Relaxed point defects in Cu2InAlTe4 (I-4)

Each is one defect in a periodic cell, named by the atoms that it adds and removes. Nearby atoms may have rearranged, and its site needn't be the most stable one. Unless it was free, the lattice is the bulk crystal's, which may come from another functional.

Co in place of one Al atom (Al5CoCu12In6Te24, atomic moments summing to 1.9 μB), relaxed in r2SCAN+rVV10:
48
Lattice="3.0532 -9.1595 -6.0909 3.0532 9.1595 -6.0909 9.1595 -3.0532 6.0909" pbc="T T T"
Cu 6.113 -3.085 -9.154
Al 9.154 -0.007 -9.136
Cu 6.105 3.058 -9.119
Te 4.515 -4.468 -7.668
Te 7.706 -1.668 -7.687
Te 4.509 1.654 -7.664
In 6.144 -6.171 -6.114
Cu 9.187 -3.071 -6.118
Cu 15.259 -3.056 -6.089
Cu 3.057 -3.05 -6.1
In 6.165 0.025 -6.051
Cu 9.146 3.024 -6.075
Cu 3.058 3.075 -6.072
In 6.064 6.073 -6.054
Te 4.444 -7.705 -4.498
Te 7.757 -4.506 -4.524
Te 13.873 -4.516 -4.51
Te 4.461 -1.599 -4.519
Te 10.56 -1.614 -4.509
Te 7.743 1.652 -4.455
Te 4.483 4.446 -4.46
Cu 9.147 -6.115 -3.063
Al 6.103 -3.059 -3.052
Cu 9.164 0.01 -3.062
Co 6.104 3.043 -3.059
Al 12.228 -3.058 -3.03
Cu 3.079 0.003 -3.025
Cu 9.12 6.099 -3.022
Te 4.706 1.429 -1.653
Te 10.75 -10.82 -1.59
Te 7.553 -7.5 -1.586
Te 4.662 -4.703 -1.579
Te 10.754 -4.718 -1.598
Te 1.465 -1.387 -1.581
Te 7.562 -1.396 -1.597
Te 10.759 1.406 -1.581
Te 7.504 4.662 -1.648
In 9.164 -9.153 0.01
In 9.158 -3.057 0.008
Cu 6.079 0.003 -0.03
In 9.117 3.097 -0.024
Te 10.823 -7.544 1.593
Te 7.495 -4.65 1.597
Te 10.817 -1.456 1.592
Te 4.702 -1.444 1.571
Te 7.5 1.44 1.574
Al 9.162 -6.094 3.061
Al 9.157 0.001 3.05

Co in place of one Al atom (Al5CoCu12In6Te24, charge +2, atomic moments summing to 1.9 μB), loosely relaxed in r2SCAN+rVV10:
48
Lattice="3.0532 -9.1595 -6.0909 3.0532 9.1595 -6.0909 9.1595 -3.0532 6.0909" pbc="T T T"
Cu 6.101 -3.084 -9.181
Al 9.144 0.015 -9.127
Cu 6.106 3.048 -9.127
Te 4.514 -4.445 -7.684
Te 7.689 -1.67 -7.707
Te 4.528 1.655 -7.658
In 6.143 -6.159 -6.136
Cu 9.174 -3.062 -6.136
In 12.216 0.004 -6.06
Cu 3.055 3.047 -6.064
Cu 9.148 3.041 -6.063
In 6.164 0.017 -6.03
In 6.075 6.067 -6.032
Te 4.439 -7.695 -4.525
Te 7.775 -4.511 -4.541
Te 13.872 -4.501 -4.52
Te 4.458 -1.621 -4.513
Te 10.545 -1.621 -4.516
Te 4.488 4.423 -4.453
Te 7.741 1.654 -4.435
Cu 9.133 -6.116 -3.057
Cu 9.172 0.012 -3.065
Cu 9.12 6.119 -3.051
Al 6.119 -3.067 -3.034
Al 12.22 -3.055 -3.018
Cu 3.077 -0.017 -3.029
Co 6.102 3.04 -3.038
Al 12.224 3.058 -3.004
Te 4.71 1.406 -1.675
Te 7.499 4.681 -1.684
Te 10.739 -10.817 -1.601
Te 7.549 -7.491 -1.567
Te 4.653 -4.717 -1.576
Te 10.746 -4.73 -1.597
Te 1.474 -1.384 -1.562
Te 7.588 -1.399 -1.591
Te 10.763 1.395 -1.566
Cu 12.212 -6.107 -0.009
In 9.165 -3.068 0.031
Cu 6.109 0 -0.04
In 9.119 3.11 -0.033
Te 10.832 -7.544 1.596
Te 7.491 -4.66 1.616
Te 10.823 -1.462 1.607
Te 4.708 -1.415 1.558
Te 7.485 1.459 1.564
Al 9.149 0.012 3.05
Cu 9.142 -3.049 6.079

Co in place of one Al atom (Al5CoCu12In6Te24, charge -2, atomic moments summing to 1.9 μB), relaxed in r2SCAN+rVV10:
48
Lattice="3.0532 -9.1595 -6.0909 3.0532 9.1595 -6.0909 9.1595 -3.0532 6.0909" pbc="T T T"
Cu 6.104 0.001 -12.155
Cu 6.154 -3.127 -9.19
Al 9.165 -0.026 -9.145
Cu 6.092 3.066 -9.095
Te 4.52 -4.463 -7.671
Te 7.715 -1.677 -7.7
Te 4.505 1.633 -7.645
In 6.151 -6.214 -6.156
Cu 9.198 -3.058 -6.1
In 12.205 0.003 -6.093
Cu 9.121 3.006 -6.063
Cu 3.076 3.097 -6.053
In 6.236 0.048 -6.042
In 5.999 6.045 -6.016
Te 4.449 -7.697 -4.474
Te 7.737 -4.512 -4.542
Te 13.877 -4.531 -4.492
Te 4.464 -1.588 -4.54
Te 10.569 -1.603 -4.49
Te 7.691 1.699 -4.412
Te 4.535 4.376 -4.411
Cu 9.149 -6.11 -3.073
Al 6.083 -3.066 -3.075
Cu 9.137 0.048 -3.102
Al 12.244 -3.053 -3.046
Cu 3.026 -0.03 -3.039
Al 12.182 3.053 -3.032
Co 6.137 3.059 -2.89
Te 4.664 1.373 -1.68
Te 10.791 -10.783 -1.585
Te 7.546 -7.505 -1.593
Te 4.652 -4.679 -1.566
Te 10.76 -4.709 -1.607
Te 1.425 -1.412 -1.582
Te 7.557 -1.409 -1.628
Te 10.754 1.389 -1.579
Te 7.567 4.74 -1.629
Cu 6.069 0.002 -0.055
In 9.127 3.121 -0.06
Cu 12.213 -6.11 -0.008
In 9.143 -3.051 -0.015
Te 7.505 1.446 1.546
Te 10.805 -7.547 1.595
Te 7.494 -4.655 1.579
Te 4.702 -1.453 1.557
Te 10.805 -1.455 1.575
Al 9.171 0.03 3.025
Cu 6.127 -3.019 3.063

Co in place of one Al atom (Al5CoCu12In6Te24, charge -4, atomic moments summing to 3.2 μB), relaxed in r2SCAN+rVV10:
48
Lattice="3.0532 -9.1595 -6.0909 3.0532 9.1595 -6.0909 9.1595 -3.0532 6.0909" pbc="T T T"
Cu 6.16 -3.091 -9.197
Cu 6.114 3.069 -9.058
Te 4.505 -4.425 -7.695
Te 7.725 -1.646 -7.695
Te 4.518 1.606 -7.647
In 6.121 -6.222 -6.226
Cu 3.059 -9.145 -6.072
Cu 3.046 -3.105 -6.071
Cu 9.181 -3.047 -6.085
In 12.167 -0.025 -6.114
Cu 9.13 3.021 -6.052
Cu 3.122 3.095 -6.055
In 6.227 0.042 -5.999
In 6.006 6.052 -6.035
Te 7.696 -4.509 -4.578
Te 4.428 -1.606 -4.555
Te 4.418 -7.681 -4.494
Te 13.89 -4.507 -4.519
Te 10.507 -1.681 -4.369
Te 7.702 1.725 -4.417
Te 4.548 4.394 -4.401
Al 6.09 -9.126 -3.059
Cu 9.147 -6.107 -3.143
Al 6.074 -3.044 -3.091
Cu 9.12 0.071 -3.073
Al 12.225 -3.105 -3.023
Cu 3.04 -0.029 -3.031
Al 12.191 3.052 -3.009
Co 6.149 3.071 -2.879
Te 7.48 -7.411 -1.672
Te 10.832 -4.835 -1.659
Te 7.447 -1.334 -1.669
Te 4.706 1.349 -1.675
Te 4.682 -4.668 -1.551
Te 1.429 -1.395 -1.569
Te 10.775 1.377 -1.555
Te 7.562 4.76 -1.604
In 9.134 -3.076 -0.085
In 9.127 3.109 -0.055
Cu 6.028 -0.012 -0.003
Te 7.518 1.41 1.535
Te 7.476 -4.708 1.643
Te 4.678 -1.453 1.601
Te 10.869 -1.433 1.575
Te 10.825 -7.525 1.674
Al 9.229 0.008 2.997
Cu 6.136 -3.022 3.079
Te 7.834 -1.654 4.428

Co in place of one Al atom (Al5CoCu12In6Te24, charge -3, atomic moments summing to 1.3 μB), loosely relaxed in r2SCAN+rVV10:
48
Lattice="3.0532 -9.1595 -6.0909 3.0532 9.1595 -6.0909 9.1595 -3.0532 6.0909" pbc="T T T"
Cu 6.17 -3.108 -9.185
Al 9.163 -0.024 -9.131
Cu 6.084 3.054 -9.064
Te 4.5 -4.399 -7.679
Te 7.734 -1.68 -7.678
Te 4.484 1.629 -7.624
In 6.12 -6.207 -6.221
Cu 3.075 -9.137 -6.086
Cu 9.203 -3.089 -6.075
In 12.196 -0.021 -6.076
Cu 9.154 3.028 -6.105
In 6.224 0.053 -6.021
Cu 3.077 3.119 -6.03
In 5.999 6.047 -6.016
Te 4.458 -7.69 -4.46
Te 7.712 -4.522 -4.542
Te 13.919 -4.517 -4.517
Te 4.425 -1.584 -4.546
Te 10.558 -1.625 -4.454
Te 7.727 1.749 -4.451
Te 4.543 4.386 -4.394
Cu 9.165 -6.123 -3.119
Al 6.079 -3.031 -3.093
Cu 9.13 0.079 -3.126
Al 12.266 -3.089 -3.049
Cu 3.033 -0.015 -3.036
Al 12.149 3.05 -3.026
Cu 9.172 6.115 -2.981
Co 6.115 3.005 -2.899
Te 10.828 -4.782 -1.671
Te 7.474 -1.32 -1.694
Te 10.802 -10.768 -1.593
Te 7.576 -7.504 -1.605
Te 4.658 -4.662 -1.577
Te 1.426 -1.414 -1.603
Te 4.685 1.333 -1.64
Te 10.746 1.372 -1.57
Te 7.528 4.714 -1.631
In 9.14 -3.039 -0.087
In 9.132 3.129 -0.064
Cu 12.196 -6.129 0.026
Cu 6.053 -0.02 0.003
Te 7.525 1.423 1.527
Te 10.788 -7.563 1.616
Te 7.472 -4.679 1.619
Te 4.7 -1.481 1.601
Te 10.83 -1.417 1.61
Al 9.201 0.045 3.024

Co in place of one Al atom (Al5CoCu12In6Te24, charge -1, atomic moments summing to 2.7 μB), relaxed in r2SCAN+rVV10:
48
Lattice="3.0532 -9.1595 -6.0909 3.0532 9.1595 -6.0909 9.1595 -3.0532 6.0909" pbc="T T T"
Cu 6.104 -0.002 -12.173
Cu 6.111 -3.079 -9.153
Al 9.156 -0.012 -9.143
Cu 6.106 3.059 -9.114
Te 4.506 -4.47 -7.666
Te 7.709 -1.664 -7.684
Te 4.508 1.65 -7.657
In 6.145 -6.173 -6.132
Cu 3.057 -3.052 -6.091
Cu 9.189 -3.072 -6.108
In 6.175 0.027 -6.057
Cu 9.151 3.022 -6.071
Cu 3.057 3.08 -6.067
In 6.053 6.074 -6.057
Te 4.451 -7.702 -4.497
Te 7.748 -4.51 -4.521
Te 13.864 -4.516 -4.506
Te 4.466 -1.598 -4.516
Te 10.565 -1.615 -4.503
Te 7.748 1.633 -4.455
Te 4.476 4.463 -4.459
Cu 9.154 -6.11 -3.06
Al 6.1 -3.063 -3.055
Cu 9.165 0.008 -3.061
Co 6.105 3.044 -3.07
Al 12.233 -3.054 -3.039
Cu 3.081 0.004 -3.023
Al 12.207 3.063 -3.036
Cu 9.124 6.102 -3.015
Te 10.76 -10.813 -1.59
Te 7.553 -7.506 -1.591
Te 4.661 -4.698 -1.571
Te 10.763 -4.711 -1.596
Te 1.457 -1.392 -1.588
Te 7.557 -1.407 -1.594
Te 4.707 1.425 -1.644
Te 10.761 1.408 -1.58
Te 7.502 4.665 -1.64
In 9.161 -9.157 0.001
In 9.156 -3.057 0.002
Cu 6.078 0.003 -0.025
In 9.119 3.1 -0.04
Te 10.813 -7.549 1.595
Te 7.497 -4.648 1.596
Te 10.813 -1.458 1.592
Te 4.697 -1.45 1.571
Te 7.506 1.445 1.572
Al 9.159 0.005 3.039

Co in place of one Al atom (Al5CoCu12In6Te24, charge +1, atomic moments summing to 1.1 μB), loosely relaxed in r2SCAN+rVV10:
48
Lattice="3.0532 -9.1595 -6.0909 3.0532 9.1595 -6.0909 9.1595 -3.0532 6.0909" pbc="T T T"
Cu 6.104 -3.074 -9.157
Al 9.139 0.02 -9.129
Cu 6.112 3.059 -9.112
Te 4.511 -4.453 -7.673
Te 7.697 -1.656 -7.686
Te 4.523 1.659 -7.649
In 6.145 -6.154 -6.131
Cu 9.175 -3.06 -6.126
Cu 3.057 -3.049 -6.086
Cu 15.252 -3.046 -6.095
In 12.218 0.011 -6.064
In 6.157 0.023 -6.028
Cu 9.153 3.038 -6.049
Cu 3.05 3.055 -6.05
In 6.071 6.068 -6.03
Te 4.441 -7.687 -4.516
Te 7.767 -4.513 -4.527
Te 13.873 -4.503 -4.514
Te 4.457 -1.61 -4.5
Te 10.56 -1.622 -4.505
Te 7.746 1.65 -4.424
Te 4.481 4.431 -4.435
Cu 9.173 0.001 -3.051
Co 6.107 3.039 -3.065
Cu 9.139 -6.114 -3.046
Al 6.11 -3.067 -3.041
Al 12.229 -3.055 -3.011
Cu 3.082 -0.004 -3.003
Al 12.226 3.058 -3.013
Cu 9.109 6.113 -3.026
Te 4.723 1.432 -1.671
Te 7.481 4.666 -1.672
Te 10.74 -10.808 -1.591
Te 7.546 -7.496 -1.56
Te 4.66 -4.711 -1.557
Te 10.756 -4.723 -1.584
Te 1.467 -1.391 -1.559
Te 7.572 -1.404 -1.584
Te 10.764 1.402 -1.56
In 9.167 -3.066 0.025
Cu 6.102 0.007 -0.03
In 9.117 3.113 -0.033
Te 10.828 -7.546 1.604
Te 7.494 -4.648 1.628
Te 10.816 -1.466 1.617
Te 4.7 -1.417 1.572
Te 7.491 1.462 1.576
Al 9.151 0.012 3.052
